Relaxed structures: P-3m1 SnS2(0001) on R-3m B6O(0001)

7 cells of SnS2(0001) on 3 of B6O(0001), with [1-540] along [1-100]; the film is strained by −4.0% and −4.0% in the plane and +4.2% along its normal. The learned potential PET-MAD placed the film on the substrate, for up to three pairs of terminations. DFT then relaxed up to 6 Å on each side of the interface, with the rest of the substrate held and the rest of the film rigid, and the same atoms of each slab alone.

The interface (144 B, 24 O, 56 S and 28 Sn atoms), relaxed in r2SCAN+rVV10:
252
Lattice="0 9.3058 0 -8.0591 -4.6529 0 0 0 53.76" pbc="T T F"
B -6.19 -3.572 7.416
B -5.372 -2.159 7.417
B -7.245 1.081 7.415
B -3.503 1.081 7.416
B -1.873 1.081 7.415
B -2.686 2.494 7.417
B -4.559 5.734 7.415
B -0.817 5.734 7.416
B 0.001 7.147 7.417
O -2.686 -1.55 8.161
O -5.372 3.103 8.161
O 0.001 3.103 8.161
B -6.801 -2.275 8.374
B -3.942 -2.275 8.368
B -2.686 -0.099 8.37
B -6.628 2.378 8.368
B -4.114 2.378 8.374
B -1.255 2.378 8.368
B -5.372 4.554 8.37
B 0 4.554 8.37
B -1.428 7.03 8.374
B -6.802 -3.925 9.031
B -5.373 -1.45 9.031
B -6.628 0.726 9.028
B -4.115 0.728 9.031
B -1.255 0.726 9.028
B -2.687 3.203 9.031
B -3.941 5.379 9.028
B -1.429 5.381 9.031
B 0 7.856 9.031
O -5.372 0.001 9.321
O 0 0.001 9.321
O -2.686 4.654 9.321
B -6.254 -2.591 10.063
B -4.49 -2.591 10.062
B -8.058 0.533 10.063
B -2.685 0.533 10.063
B -7.177 2.062 10.062
B -3.568 2.061 10.063
B -1.804 2.062 10.062
B -5.371 5.186 10.063
B -0.882 6.714 10.063
B -7.169 -2.065 11.37
B -3.576 -2.065 11.37
B -2.686 -0.523 11.37
B -6.263 2.588 11.37
B -4.483 2.588 11.37
B -0.89 2.588 11.37
B -5.373 4.13 11.37
B 0 4.13 11.37
B -1.796 7.241 11.37
O -5.373 0 12.201
O 0 0 12.201
O -2.686 4.653 12.201
B -6.647 -0.736 12.428
B -4.098 -0.736 12.428
B -1.275 -0.736 12.428
B -5.373 1.472 12.428
B 0 1.472 12.428
B -6.784 3.917 12.428
B -3.961 3.917 12.428
B -1.412 3.917 12.428
B -2.686 6.125 12.428
B -6.647 -2.366 13.075
B -4.098 -2.366 13.075
B -2.686 0.079 13.075
B -6.784 2.287 13.075
B -3.961 2.287 13.075
B -1.412 2.287 13.075
B -5.373 4.732 13.075
B 0 4.732 13.075
B -1.275 6.94 13.075
O -5.373 -3.102 13.301
O -2.686 1.551 13.301
O 0 6.204 13.301
B -7.169 -1.037 14.132
B -3.576 -1.037 14.132
B -1.796 -1.037 14.132
B -5.373 2.074 14.132
B 0 2.074 14.132
B -6.263 3.616 14.132
B -4.483 3.616 14.132
B -0.89 3.616 14.132
B -2.686 6.727 14.132
B -6.263 -0.514 15.457
B -4.483 -0.514 15.457
B -0.89 -0.514 15.457
B -5.373 1.028 15.457
B 0 1.028 15.457
B -7.169 4.139 15.457
B -3.576 4.139 15.457
B -1.796 4.139 15.457
B -2.686 5.681 15.457
O -5.373 -3.102 16.288
O -2.686 1.551 16.288
O 0 6.204 16.288
B -6.647 -3.838 16.515
B -5.373 -1.63 16.515
B -6.784 0.815 16.515
B -3.961 0.815 16.515
B -1.412 0.815 16.515
B -2.686 3.023 16.515
B -4.098 5.468 16.515
B -1.275 5.468 16.515
B 0 7.676 16.515
B -6.784 -0.815 17.161
B -3.961 -0.815 17.161
B -1.412 -0.815 17.161
B -5.373 1.63 17.161
B 0 1.63 17.161
B -6.647 3.838 17.161
B -4.098 3.838 17.161
B -1.275 3.838 17.161
B -2.686 6.283 17.161
O -2.686 -1.551 17.388
O -5.373 3.102 17.388
O 0 3.102 17.388
B -7.175 -4.134 18.221
B -5.383 -1.029 18.207
B -6.257 0.522 18.218
B -4.48 0.497 18.238
B -0.893 0.497 18.24
B -8.047 3.626 18.239
B -2.684 3.615 18.191
B -3.575 5.168 18.207
B -1.796 5.175 18.203
B -5.381 -2.071 19.52
B -7.16 1.04 19.548
B -2.686 2.537 19.475
B -4.493 5.716 19.509
B -0.877 5.721 19.501
B -6.274 -3.616 19.552
B -3.574 1.004 19.587
B -1.801 1.004 19.587
B -8.045 2.587 19.589
O -8.051 -1.591 20.249
O -5.403 3.066 20.282
O -2.666 -1.506 20.467
B -4.115 2.377 20.523
B -1.267 2.365 20.527
B -5.382 4.539 20.516
B -0.009 4.529 20.486
B -6.792 -2.308 20.625
B -3.943 -2.256 20.608
B -1.399 7.029 20.636
B -6.649 2.328 20.676
B -2.683 -0.036 20.756
B -2.691 3.239 21.06
B -1.427 5.359 21.116
B -5.366 -1.5 21.197
B -6.671 0.638 21.246
B -3.933 5.393 21.151
B -4.113 0.807 21.347
O -2.686 4.672 21.258
B -6.783 5.322 21.311
B -1.277 0.793 21.369
B -8.051 3.13 21.357
O -5.369 -0.031 21.498
O -0.015 9.275 21.583
B -3.64 2.39 22.221
B -1.755 2.351 22.23
B -0.146 4.928 22.179
B -5.237 4.987 22.173
B -4.503 6.642 22.232
B -6.172 -2.707 22.296
B -0.923 6.555 22.33
B -7.248 1.758 22.459
B -2.729 0.905 22.591
S -0.66 3.47 23.321
S -4.613 3.606 23.34
S -5.314 -2.089 23.847
S -1.933 6.878 23.816
S -6.559 1.435 24.151
S -2.966 0.47 24.356
S -6.796 4.648 25.559
Sn -0.201 7.213 25.585
Sn -1.239 1.384 26.127
Sn -2.832 4.47 26.264
Sn -3.869 -1.567 26.612
Sn -7.025 -1.103 26.668
Sn -5.055 1.93 27.115
S -0.577 5.4 27.298
S -1.555 -0.811 27.364
S -2.789 2.513 27.957
Sn -6.298 5.035 27.98
S -3.981 5.75 28.286
S -5.159 -0.22 28.358
S -7.802 -2.572 28.642
S -6.453 2.914 28.948
S -5.609 -2.213 31.619
S -3.306 0.446 31.619
S -6.76 1.111 31.619
S -1.003 3.105 31.619
S -4.457 3.77 31.619
S -7.911 4.434 31.619
S -2.155 6.428 31.619
Sn -3.689 -1.549 33.137
Sn -7.143 -0.884 33.137
Sn -1.387 1.11 33.137
Sn -4.841 1.775 33.137
Sn -2.538 4.433 33.137
Sn -5.992 5.098 33.137
Sn -0.236 7.092 33.137
S -7.527 -2.881 34.655
S -1.771 -0.886 34.655
S -5.225 -0.222 34.655
S -2.922 2.437 34.655
S -6.376 3.102 34.655
S -0.62 5.096 34.655
S -4.073 5.761 34.655
S -5.609 -2.213 37.795
S -3.306 0.446 37.795
S -6.76 1.111 37.795
S -1.003 3.105 37.795
S -4.457 3.77 37.795
S -7.911 4.434 37.795
S -2.155 6.428 37.795
Sn -3.689 -1.549 39.313
Sn -7.143 -0.884 39.313
Sn -1.387 1.11 39.313
Sn -4.841 1.775 39.313
Sn -2.538 4.433 39.313
Sn -5.992 5.098 39.313
Sn -0.236 7.092 39.313
S -7.527 -2.881 40.83
S -1.771 -0.886 40.83
S -5.225 -0.222 40.83
S -2.922 2.437 40.83
S -6.376 3.102 40.83
S -0.62 5.096 40.83
S -4.073 5.761 40.83
S -5.607 -2.222 43.975
S -3.304 0.437 43.975
S -6.758 1.102 43.975
S -1.002 3.096 43.975
S -4.455 3.76 43.975
S -7.909 4.425 43.975
S -2.153 6.419 43.975
Sn -3.686 -1.558 45.493
Sn -7.14 -0.894 45.493
Sn -1.383 1.101 45.493
Sn -4.837 1.765 45.493
Sn -2.534 4.424 45.493
Sn -5.988 5.089 45.493
Sn -0.232 7.083 45.493
S -7.524 -2.89 47.009
S -1.767 -0.896 47.009
S -5.221 -0.231 47.009
S -2.918 2.428 47.009
S -6.372 3.092 47.009
S -0.616 5.086 47.009
S -4.07 5.751 47.009

The strained slab of P-3m1 SnS2(0001) alone (56 S and 28 Sn atoms), relaxed in r2SCAN+rVV10:
84
Lattice="0 9.3058 0 -8.0591 -4.6529 0 0 0 34.56" pbc="T T F"
S -5.651 -2.259 6.538
S -3.348 0.401 6.54
S -6.803 1.066 6.538
S -1.045 3.06 6.538
S -4.5 3.725 6.538
S -7.953 4.389 6.54
S -2.198 6.382 6.537
Sn -3.731 -1.594 8.054
Sn -7.184 -0.928 8.054
Sn -1.428 1.067 8.054
Sn -4.885 1.732 8.053
Sn -2.579 4.389 8.054
Sn -6.032 5.055 8.055
Sn -0.277 7.049 8.053
S -7.571 -2.924 9.569
S -1.813 -0.929 9.571
S -5.268 -0.266 9.571
S -2.966 2.394 9.57
S -6.42 3.058 9.572
S -0.662 5.053 9.572
S -4.116 5.718 9.573
S -5.662 -2.264 12.633
S -3.359 0.394 12.633
S -6.813 1.059 12.633
S -1.057 3.053 12.633
S -4.511 3.718 12.633
S -7.964 4.383 12.633
S -2.208 6.377 12.633
Sn -3.743 -1.601 14.152
Sn -7.197 -0.936 14.152
Sn -1.44 1.058 14.152
Sn -4.894 1.723 14.152
Sn -2.591 4.382 14.152
Sn -6.045 5.046 14.152
Sn -0.289 7.04 14.152
S -7.58 -2.932 15.669
S -1.824 -0.938 15.669
S -5.278 -0.273 15.669
S -2.975 2.385 15.669
S -6.429 3.05 15.669
S -0.673 5.044 15.669
S -4.127 5.709 15.669
S -5.662 -2.264 18.809
S -3.359 0.394 18.809
S -6.813 1.059 18.809
S -1.057 3.053 18.809
S -4.511 3.718 18.809
S -7.964 4.383 18.809
S -2.208 6.377 18.809
Sn -3.743 -1.601 20.327
Sn -7.197 -0.936 20.327
Sn -1.44 1.058 20.327
Sn -4.894 1.723 20.327
Sn -2.591 4.382 20.327
Sn -6.045 5.046 20.327
Sn -0.289 7.04 20.327
S -7.58 -2.932 21.845
S -1.824 -0.938 21.845
S -5.278 -0.273 21.845
S -2.975 2.385 21.845
S -6.429 3.05 21.845
S -0.673 5.044 21.845
S -4.127 5.709 21.845
S -5.66 -2.274 24.99
S -3.357 0.385 24.99
S -6.811 1.05 24.99
S -1.055 3.044 24.99
S -4.509 3.709 24.99
S -7.963 4.373 24.99
S -2.206 6.367 24.99
Sn -3.739 -1.61 26.507
Sn -7.193 -0.945 26.507
Sn -1.436 1.049 26.507
Sn -4.89 1.714 26.507
Sn -2.588 4.372 26.507
Sn -6.042 5.037 26.507
Sn -0.285 7.031 26.507
S -7.577 -2.942 28.023
S -1.82 -0.948 28.023
S -5.274 -0.283 28.023
S -2.972 2.376 28.023
S -6.426 3.041 28.023
S -0.669 5.035 28.023
S -4.123 5.699 28.023
